Relaxed crystal structures

MgCdSiS4 (I-4), relaxed in r2SCAN:
{"group": "I-4", "cell": {"a": 5.935, "c": 9.578}, "sites": [["Cd", "2a", 0, 0, 0], ["Mg", "2b", 0, 0, 0.5], ["Si", "2c", 0, 0.5, 0.25], ["S", "8g", 0.2739, 0.2134, 0.6394]]}

MgCdSiS4 (I-4), relaxed in r2SCAN:
{"group": "I-4", "cell": {"a": 5.424, "c": 10.814}, "sites": [["Cd", "2a", 0, 0, 0], ["Si", "2b", 0, 0, 0.5], ["Mg", "2c", 0, 0.5, 0.25], ["S", "8g", 0.2033, 0.23, 0.6239]]}

MgCdSiS4 (I-4), relaxed in r2SCAN:
{"group": "I-4", "cell": {"a": 5.368, "c": 11.073}, "sites": [["Mg", "2a", 0, 0, 0], ["Si", "2b", 0, 0, 0.5], ["Cd", "2c", 0, 0.5, 0.25], ["S", "8g", 0.2019, 0.244, 0.6172]]}

CaCdSiS4 (I-4), relaxed in r2SCAN:
{"group": "I-4", "cell": {"a": 6.45, "c": 9.018}, "sites": [["Cd", "2a", 0, 0, 0], ["Ca", "2b", 0, 0, 0.5], ["Si", "2c", 0, 0.5, 0.25], ["S", "8g", 0.307, 0.2201, 0.6408]]}

SrCdSiS4 (I-4), relaxed in r2SCAN:
{"group": "I-4", "cell": {"a": 6.62, "c": 7.666}, "sites": [["Sr", "2a", 0, 0, 0], ["Si", "2b", 0, 0, 0.5], ["Cd", "2c", 0, 0.5, 0.25], ["S", "8g", 0.1825, 0.1931, 0.657]]}

BaCdSiS4 (I-4), relaxed in r2SCAN:
{"group": "I-4", "cell": {"a": 6.755, "c": 8.003}, "sites": [["Ba", "2a", 0, 0, 0], ["Si", "2b", 0, 0, 0.5], ["Cd", "2c", 0, 0.5, 0.25], ["S", "8g", 0.1868, 0.1813, 0.6509]]}
